Relaxed crystal structures

HgZnSe2 (R3m), relaxed in r2SCAN+rVV10:
{"group": "R3m", "cell": {"a": 4.145, "c": 20.594}, "sites": [["Hg", "3a", 0, 0, 0], ["Zn", "3a", 0, 0, 0.4956], ["Se", "3a", 0, 0, 0.1275], ["Se", "3a", 0, 0, 0.6136]]}

ScSe2S (P21/m), relaxed in r2SCAN+rVV10:
{"group": "P2_1/m", "cell": {"a": 5.282, "b": 3.585, "c": 9.494, "beta": 99.58}, "sites": [["Sc", "2e", 0.2737, 0.25, 0.6263], ["S", "2e", 0.7701, 0.25, 0.5609], ["Se", "2e", 0.4455, 0.25, 0.184], ["Se", "2e", 0.8486, 0.25, 0.128]]}
